Relaxed surfaces of Mn2Co2GaGe (Pmc21)

Miller indices refer to the conventional cell with roughly a = 4.0 Å, b = 7.3 Å, c = 5.1 Å. A slab's termination, or an adsorbate's site, needn't be the most stable one. Unless it was free, the lattice is the bulk crystal's, which may come from another functional.

A (011) slab (12 Co, 6 Ga, 6 Ge and 12 Mn atoms, net moment 48.7 μB), relaxed in RPBE with the first 12 atoms held:
36
Lattice="4.1348 0 0 0 8.8754 0 0 0 25.5802" pbc="T T F"
Ga 0 2.639 11.392
Co 2.067 7.103 11.372
Mn 2.067 4.363 11.755
Mn 0 8.801 11.755
Co 2.067 1.622 12.137
Ga 0 6.087 12.118
Co 0 4.145 13.542
Ge 2.067 8.593 13.534
Mn 0 1.477 13.871
Mn 2.067 5.915 13.871
Ge 2.067 3.236 14.208
Co 0 7.684 14.2
Ga 0 8.357 7.128
Ga 0 2.805 7.418
Mn 0 5.637 7.408
Mn 2.067 1.071 7.495
Co 2.067 4.035 7.568
Co 2.067 7.345 7.968
Co 0 1.171 9.322
Ge 2.067 5.493 9.446
Co 0 4.236 9.543
Mn 2.067 2.718 9.62
Mn 0 7.186 9.625
Ge 2.067 0.094 9.946
Ga 0 5.781 15.661
Mn 0 3.149 15.994
Mn 2.067 7.515 15.996
Co 2.067 1.707 16.081
Ga 0 0.336 16.222
Co 2.067 4.649 16.426
Co 0 7.367 17.754
Co 0 1.877 18.081
Mn 2.067 0.228 18.178
Ge 2.067 2.978 18.216
Mn 0 4.768 18.167
Ge 2.067 6.397 18.429

A (011) slab (12 Co, 6 Ga, 6 Ge and 12 Mn atoms, net moment 48.9 μB), relaxed in RPBE with the first 18 atoms held:
36
Lattice="4.1348 0 0 0 8.8754 0 0 0 25.5802" pbc="T T F"
Ga 0 8.357 5.878
Mn 2.067 1.071 6.245
Ga 0 2.805 6.168
Mn 0 5.637 6.158
Co 2.067 4.035 6.318
Co 2.067 7.345 6.718
Co 0 1.171 8.072
Ge 2.067 5.493 8.196
Co 0 4.236 8.293
Mn 2.067 2.718 8.37
Mn 0 7.186 8.375
Ge 2.067 0.094 8.696
Ga 0 2.639 10.142
Co 2.067 7.103 10.122
Mn 2.067 4.363 10.505
Mn 0 8.801 10.505
Co 2.067 1.622 10.887
Ga 0 6.087 10.868
Ge 2.067 8.547 12.215
Co 0 4.147 12.27
Mn 0 1.522 12.639
Mn 2.067 5.887 12.658
Ge 2.067 3.191 13.004
Co 0 7.758 13.018
Ga 0 5.817 14.425
Mn 2.067 7.597 14.74
Mn 0 3.199 14.767
Co 2.067 1.793 14.949
Ga 0 0.42 15.009
Co 2.067 4.677 15.197
Co 0 7.411 16.496
Co 0 1.956 16.879
Mn 0 4.819 16.937
Mn 2.067 0.277 16.969
Ge 2.067 3.053 17.061
Ge 2.067 6.448 17.178

A (011) slab (12 Co, 6 Ga, 6 Ge and 12 Mn atoms, net moment 48.8 μB), relaxed in RPBE with the first 18 atoms held:
36
Lattice="4.1348 0 0 0 8.8754 0 0 0 25.5802" pbc="T T F"
Ge 2.067 6.397 5.901
Ge 2.067 2.978 6.114
Mn 2.067 0.228 6.152
Co 0 1.877 6.249
Mn 0 4.768 6.163
Co 0 7.367 6.576
Co 2.067 4.649 7.904
Ga 0 0.336 8.108
Co 2.067 1.707 8.249
Mn 0 3.149 8.336
Mn 2.067 7.515 8.334
Ga 0 5.781 8.669
Ge 2.067 3.236 10.122
Co 0 7.684 10.13
Mn 0 1.477 10.459
Mn 2.067 5.915 10.459
Co 0 4.145 10.789
Ge 2.067 8.593 10.796
Co 2.067 1.629 12.18
Ga 0 6.07 12.224
Mn 2.067 4.321 12.578
Mn 0 8.797 12.598
Ga 0 2.681 12.926
Co 2.067 7.055 12.991
Ge 2.067 0.076 14.38
Mn 2.067 2.696 14.713
Mn 0 7.156 14.714
Co 0 4.197 14.826
Ge 2.067 5.454 14.9
Co 0 1.171 14.99
Co 2.067 7.327 16.355
Mn 2.067 1.047 16.831
Co 2.067 3.999 16.781
Ga 0 2.768 16.938
Mn 0 5.615 16.937
Ga 0 8.341 17.198

A (011) slab with O added as an adsorbate (24 Co, 12 Ga, 12 Ge, 24 Mn and 1 O atoms, net moment 97.8 μB), relaxed in RPBE with the first 36 atoms held:
73
Lattice="8.2697 0 0 0 8.8754 0 0 0 25.5802" pbc="T T F"
Ga 0 8.357 5.878
Ga 4.135 8.357 5.878
Mn 2.067 1.071 6.245
Mn 6.202 1.071 6.245
Ga 0 2.805 6.168
Ga 4.135 2.805 6.168
Mn 0 5.637 6.158
Mn 4.135 5.637 6.158
Co 2.067 4.035 6.318
Co 6.202 4.035 6.318
Co 2.067 7.345 6.718
Co 6.202 7.345 6.718
Co 0 1.171 8.072
Co 4.135 1.171 8.072
Ge 2.067 5.493 8.196
Ge 6.202 5.493 8.196
Co 0 4.236 8.293
Co 4.135 4.236 8.293
Mn 2.067 2.718 8.37
Mn 6.202 2.718 8.37
Mn 0 7.186 8.375
Mn 4.135 7.186 8.375
Ge 2.067 0.094 8.696
Ge 6.202 0.094 8.696
Ga 0 2.639 10.142
Ga 4.135 2.639 10.142
Co 2.067 7.103 10.122
Co 6.202 7.103 10.122
Mn 2.067 4.363 10.505
Mn 6.202 4.363 10.505
Mn 0 8.801 10.505
Mn 4.135 8.801 10.505
Co 2.067 1.622 10.887
Co 6.202 1.622 10.887
Ga 0 6.087 10.868
Ga 4.135 6.087 10.868
Ge 2.073 8.549 12.215
Ge 6.197 8.549 12.215
Co 0 4.16 12.285
Co 4.135 4.157 12.293
Mn 0 1.539 12.613
Mn 4.135 1.505 12.657
Mn 2.072 5.899 12.662
Mn 6.198 5.899 12.662
Ge 2.071 3.169 12.993
Ge 6.199 3.169 12.993
Co 0 7.744 12.969
Co 4.135 7.772 13.029
Ga 4.135 5.842 14.446
Ga 0 5.851 14.444
Mn 0 3.2 14.765
Mn 4.135 3.168 14.783
Mn 2.057 7.608 14.766
Mn 6.213 7.608 14.766
Ga 0 0.402 14.927
Co 2.052 1.759 14.952
Co 6.218 1.759 14.952
Ga 4.135 0.402 15.064
Co 2.076 4.664 15.101
Co 6.193 4.664 15.101
Co 0 7.39 16.6
Co 4.135 7.415 16.558
Co 4.135 1.921 16.927
Co 0 2.012 16.927
Mn 0 4.821 16.893
Mn 4.135 4.791 16.924
Ge 2.086 3.091 16.996
Ge 6.183 3.091 16.996
Mn 1.952 0.263 17.065
Mn 6.318 0.263 17.065
Ge 2.096 6.373 17.16
Ge 6.174 6.373 17.16
O 0 0.224 17.68

A (011) slab with O added as an adsorbate (24 Co, 12 Ga, 12 Ge, 24 Mn and 1 O atoms, net moment 98.6 μB), relaxed in RPBE with the first 36 atoms held:
73
Lattice="8.2697 0 0 0 8.8754 0 0 0 25.5802" pbc="T T F"
Ge 2.067 6.397 5.901
Ge 6.202 6.397 5.901
Ge 2.067 2.978 6.114
Ge 6.202 2.978 6.114
Mn 2.067 0.228 6.152
Mn 6.202 0.228 6.152
Co 0 1.877 6.249
Co 4.135 1.877 6.249
Mn 0 4.768 6.163
Mn 4.135 4.768 6.163
Co 0 7.367 6.576
Co 4.135 7.367 6.576
Co 2.067 4.649 7.904
Co 6.202 4.649 7.904
Ga 0 0.336 8.108
Ga 4.135 0.336 8.108
Co 2.067 1.707 8.249
Co 6.202 1.707 8.249
Mn 0 3.149 8.336
Mn 4.135 3.149 8.336
Mn 2.067 7.515 8.334
Mn 6.202 7.515 8.334
Ga 0 5.781 8.669
Ga 4.135 5.781 8.669
Ge 2.067 3.236 10.122
Ge 6.202 3.236 10.122
Co 0 7.684 10.13
Co 4.135 7.684 10.13
Mn 0 1.477 10.459
Mn 4.135 1.477 10.459
Mn 2.067 5.915 10.459
Mn 6.202 5.915 10.459
Co 0 4.145 10.789
Co 4.135 4.145 10.789
Ge 2.067 8.593 10.796
Ge 6.202 8.593 10.796
Ga 0 6.047 12.24
Ga 4.135 6.047 12.24
Co 2.067 1.333 12.547
Co 6.202 1.322 12.558
Mn 2.068 4.271 12.557
Mn 6.202 4.334 12.616
Mn 4.139 8.702 12.606
Mn 8.266 8.703 12.605
Ga 4.145 2.68 12.861
Ga 8.26 2.68 12.861
Co 2.068 7.104 12.931
Co 6.202 7.076 12.989
Ge 2.068 8.81 14.578
Ge 6.202 8.819 14.585
Co 4.139 1.166 14.8
Co 8.265 1.166 14.8
Mn 2.068 2.669 14.758
Mn 6.202 2.697 14.77
Co 0.016 4.205 14.82
Co 4.119 4.206 14.819
Ge 2.067 5.449 14.814
Mn 0.013 7.091 14.773
Mn 4.122 7.091 14.774
Ge 6.203 5.446 14.976
Co 2.068 7.286 16.523
Co 6.203 7.257 16.482
Ga 4.146 2.688 16.836
Ga 8.259 2.685 16.837
Co 2.067 3.891 16.843
Co 6.203 3.981 16.843
Mn 2.07 1.028 16.895
Mn 6.201 1.053 16.931
Mn 0.099 5.565 17.062
Mn 4.036 5.564 17.062
Ga 4.165 8.367 17.238
Ga 8.241 8.371 17.236
O 2.067 5.627 17.693

A (011) slab (24 Co, 12 Ga, 12 Ge and 24 Mn atoms, net moment 98.7 μB), relaxed in RPBE with the first 36 atoms held:
72
Lattice="8.2697 0 0 0 8.8754 0 0 0 25.5802" pbc="T T F"
Ge 2.067 6.397 5.901
Ge 6.202 6.397 5.901
Ge 2.067 2.978 6.114
Ge 6.202 2.978 6.114
Mn 2.067 0.228 6.152
Mn 6.202 0.228 6.152
Co 0 1.877 6.249
Co 4.135 1.877 6.249
Mn 0 4.768 6.163
Mn 4.135 4.768 6.163
Co 0 7.367 6.576
Co 4.135 7.367 6.576
Co 2.067 4.649 7.904
Co 6.202 4.649 7.904
Ga 0 0.336 8.108
Ga 4.135 0.336 8.108
Co 2.067 1.707 8.249
Co 6.202 1.707 8.249
Mn 0 3.149 8.336
Mn 4.135 3.149 8.336
Mn 2.067 7.515 8.334
Mn 6.202 7.515 8.334
Ga 0 5.781 8.669
Ga 4.135 5.781 8.669
Ge 2.067 3.236 10.122
Ge 6.202 3.236 10.122
Co 0 7.684 10.13
Co 4.135 7.684 10.13
Mn 0 1.477 10.459
Mn 4.135 1.477 10.459
Mn 2.067 5.915 10.459
Mn 6.202 5.915 10.459
Co 0 4.145 10.789
Co 4.135 4.145 10.789
Ge 2.067 8.593 10.796
Ge 6.202 8.593 10.796
Ga 0 6.052 12.235
Ga 4.135 6.052 12.235
Co 2.067 1.335 12.54
Co 6.202 1.328 12.548
Mn 2.067 4.317 12.604
Mn 6.202 4.314 12.601
Mn 0.001 8.712 12.599
Mn 4.134 8.712 12.599
Ga -0.001 2.671 12.855
Ga 4.136 2.671 12.855
Co 2.067 7.085 12.98
Co 6.202 7.089 12.978
Ge 2.068 8.834 14.566
Ge 6.202 8.83 14.573
Mn 0.001 7.109 14.742
Mn 4.134 7.109 14.742
Co 0 1.172 14.831
Co 4.136 1.172 14.831
Mn 2.068 2.681 14.759
Mn 6.202 2.683 14.765
Co 0.001 4.192 14.789
Co 4.134 4.193 14.789
Ge 2.068 5.445 14.931
Ge 6.203 5.446 14.922
Co 2.068 7.259 16.456
Co 6.202 7.251 16.46
Co 2.068 3.967 16.809
Co 6.203 3.982 16.811
Mn 2.068 1.015 16.923
Mn 6.202 1.011 16.927
Ga 4.138 2.706 16.86
Ga 8.267 2.706 16.86
Mn 0.002 5.561 16.953
Mn 4.133 5.561 16.953
Ga 0 8.304 17.259
Ga 4.135 8.304 17.259

A (011) slab (12 Co, 6 Ga, 6 Ge and 12 Mn atoms, net moment 57.3 μB), relaxed in r2SCAN with the first 12 atoms held:
36
Lattice="4.0363 0 0 0 8.881 0 0 0 25.8894" pbc="T T F"
Ga 0 2.608 11.39
Mn 2.018 4.345 11.82
Co 2.018 7.177 11.785
Mn 0 8.878 11.907
Ga 0 5.97 12.191
Co 2.018 1.87 12.429
Co 0 3.948 13.529
Ge 2.018 8.747 13.746
Mn 2.018 5.878 13.978
Mn 0 1.494 14.092
Co 0 7.629 14.093
Ge 2.018 3.292 14.499
Ga 0 8.235 7.177
Mn 2.018 1.143 7.555
Mn 0 5.67 7.64
Co 2.018 4.072 7.735
Ga 0 2.861 7.852
Co 2.018 7.555 8.198
Co 0 0.772 9.146
Ge 2.018 5.611 9.534
Mn 2.018 2.686 9.741
Co 0 4.476 9.869
Mn 0 7.213 9.858
Ge 2.018 0.122 10.226
Ga 0 5.763 15.655
Co 2.018 1.474 16.05
Mn 2.018 7.491 16.077
Mn 0 3.16 16.158
Ga 0 0.227 16.383
Co 2.018 5.018 16.781
Co 0 7.147 17.74
Ge 2.018 2.972 18.09
Mn 2.018 0.192 18.247
Co 0 1.801 18.224
Mn 0 4.711 18.377
Ge 2.018 6.514 18.74

A (001) slab (24 Co, 12 Ga, 12 Ge and 24 Mn atoms, net moment 112.3 μB), relaxed in r2SCAN with the first 28 atoms held:
72
Lattice="7.1314 0 0 0 8.0727 0 0 0 30.1589" pbc="T T F"
Mn 3.593 2.018 12.308
Mn 3.593 6.055 12.308
Mn 7.081 0 12.433
Mn 7.081 4.036 12.433
Co 2.256 0 13.443
Co 2.256 4.036 13.443
Ga 4.677 0 13.573
Ga 4.677 4.036 13.573
Ge 1.151 2.018 13.832
Ge 1.151 6.055 13.832
Co 5.888 2.018 13.968
Co 5.888 6.055 13.968
Mn 3.538 2.018 14.954
Mn 3.538 6.055 14.954
Mn 0.05 0 15.079
Mn 0.05 4.036 15.079
Co 4.875 0 16.09
Co 4.875 4.036 16.09
Ga 2.454 0 16.22
Ga 2.454 4.036 16.22
Ge 5.98 2.018 16.478
Ge 5.98 6.055 16.478
Co 1.243 2.018 16.614
Co 1.243 6.055 16.614
Mn 3.593 2.018 17.601
Mn 3.593 6.055 17.601
Mn 7.081 0 17.726
Mn 7.081 4.036 17.726
Mn 6.924 0 7.191
Ge 1.052 2.09 8.12
Ge 1.052 5.983 8.12
Ga 4.554 0 8.244
Ga 4.722 4.036 8.268
Co 2.115 0 8.676
Co 2.28 4.036 8.686
Co 5.882 1.945 8.81
Co 5.882 6.128 8.81
Mn 3.464 2.001 9.541
Mn 3.464 6.072 9.541
Mn 7.047 4.036 9.582
Mn 7.027 0 9.788
Co 1.081 2.03 10.57
Co 1.081 6.043 10.57
Co 4.721 0 10.789
Co 4.738 4.036 10.752
Ga 2.301 0 11.057
Ga 2.318 4.036 11.061
Ge 5.934 2.03 11.212
Ge 5.934 6.043 11.212
Ga 4.715 0 18.896
Co 2.233 4.036 18.927
Ge 1.196 1.903 18.983
Ga 4.735 4.036 18.973
Ge 1.196 6.17 18.983
Co 5.975 1.999 19.456
Co 5.975 6.073 19.456
Co 2.403 0 19.61
Mn 3.615 2.046 20.293
Mn 0.052 4.036 20.311
Mn 3.615 6.027 20.293
Mn 0.011 0 20.528
Co 4.684 0 21.398
Co 1.261 2.076 21.359
Co 1.261 5.997 21.359
Co 4.998 4.036 21.579
Ga 2.538 4.036 21.656
Ge 6.072 1.913 21.937
Ge 6.072 6.16 21.937
Ga 2.281 0 22.029
Mn 3.672 2.028 22.889
Mn 0.152 4.036 22.868
Mn 3.672 6.045 22.889

A (102) slab (20 Co, 10 Ga, 10 Ge and 20 Mn atoms, net moment 96 μB), relaxed in r2SCAN with the first 24 atoms held:
60
Lattice="7.1314 0 0 0 9.6532 0 0 0 24.1346" pbc="T T F"
Co 2.256 2.861 10.198
Co 4.875 7.688 10.198
Ga 4.677 2.79 10.307
Ga 2.454 7.616 10.307
Mn 3.538 0.345 10.355
Mn 3.593 5.171 10.355
Mn 0.05 1.964 11.566
Ge 1.151 4.336 11.629
Mn 7.081 6.79 11.566
Ge 5.98 9.162 11.629
Co 5.888 4.261 11.743
Co 1.243 9.088 11.743
Co 4.875 1.41 12.411
Co 2.256 6.236 12.411
Ga 2.454 1.338 12.52
Ga 4.677 6.165 12.52
Mn 3.538 3.72 12.568
Mn 3.593 8.547 12.568
Mn 7.081 0.513 13.78
Ge 5.98 2.885 13.843
Mn 0.05 5.339 13.78
Ge 1.151 7.711 13.843
Co 1.243 2.81 13.957
Co 5.888 7.637 13.957
Mn 7.124 0.046 7.112
Ge 5.95 2.457 7.102
Mn 0.007 4.873 7.112
Ge 1.181 7.284 7.102
Co 1.096 2.255 7.577
Co 6.036 7.082 7.577
Ga 2.447 4.168 8.024
Ga 4.684 8.994 8.024
Mn 3.571 1.781 8.055
Mn 3.561 6.608 8.055
Co 4.822 4.241 8.162
Co 2.31 9.068 8.162
Co 5.968 1.012 9.219
Co 1.163 5.839 9.219
Mn 7.081 3.464 9.39
Mn 0.05 8.291 9.39
Ge 1.188 0.908 9.523
Ge 5.943 5.735 9.523
Co 4.847 4.819 14.624
Co 2.284 9.646 14.624
Ga 2.427 4.752 14.676
Ga 4.704 9.579 14.676
Mn 3.582 2.246 14.759
Mn 3.55 7.073 14.759
Co 5.951 1.504 15.935
Co 1.181 6.33 15.935
Mn 0.032 3.918 16.036
Mn 7.1 8.745 16.036
Ge 1.174 1.465 16.158
Ge 5.957 6.291 16.158
Co 2.446 3.394 16.649
Co 4.685 8.22 16.649
Ga 4.776 3.341 16.986
Ga 2.355 8.167 16.986
Mn 3.631 0.858 17.052
Mn 3.5 5.684 17.052

A (012) slab (20 Co, 10 Ga, 10 Ge and 20 Mn atoms, net moment 95.6 μB), relaxed in r2SCAN with the first 23 atoms held:
60
Lattice="4.0363 0 0 0 15.2132 0 0 0 27.8359" pbc="T T F"
Co 2.018 0.264 11.51
Ga 0 14.205 11.562
Mn 0 1.863 12.102
Mn 0 9.376 12.137
Ga 0 4.514 12.335
Co 0 11.89 12.282
Ge 2.018 10.989 13.03
Co 2.018 3.516 13.126
Mn 2.018 6.063 13.233
Mn 2.018 13.617 13.253
Ge 2.018 1.224 13.831
Co 0 0.053 13.852
Ga 0 7.519 14.043
Co 2.018 8.792 13.991
Mn 0 2.69 14.618
Mn 0 10.391 14.583
Co 0 5.204 14.763
Ga 0 13.042 14.816
Ge 2.018 4.303 15.512
Co 2.018 12.043 15.607
Mn 2.018 6.931 15.734
Mn 2.018 14.59 15.714
Co 0 8.58 16.333
Mn 0 0.062 7.188
Ga 0 2.615 7.392
Co 2.018 1.648 8.213
Mn 2.018 4.208 8.256
Ge 2.018 14.522 8.662
Ga 0 5.769 9.018
Co 2.018 6.961 9.241
Co 0 13.519 9.222
Mn 0 8.527 9.601
Mn 0 0.827 9.698
Co 0 3.396 9.672
Ga 0 11.157 9.858
Ge 2.018 2.458 10.518
Mn 2.018 12.711 10.635
Co 2.018 10.143 10.709
Mn 2.018 5.062 10.778
Co 0 6.736 11.401
Ge 2.018 7.899 11.411
Ge 2.018 9.746 16.159
Ga 0 0.836 16.455
Co 2.018 2.124 16.505
Mn 0 3.679 17.075
Mn 0 11.276 17.144
Co 0 13.789 17.204
Ga 0 6.311 17.301
Ge 2.018 12.801 18.038
Mn 2.018 0.209 18.233
Co 2.018 5.247 18.152
Mn 2.018 7.802 18.199
Co 2.018 10.365 18.412
Co 0 1.771 18.675
Ge 2.018 2.926 18.888
Ga 0 9.345 19.092
Mn 0 4.492 19.644
Co 0 6.992 19.673
Ge 2.018 6.082 20.485
Mn 2.018 8.662 20.642
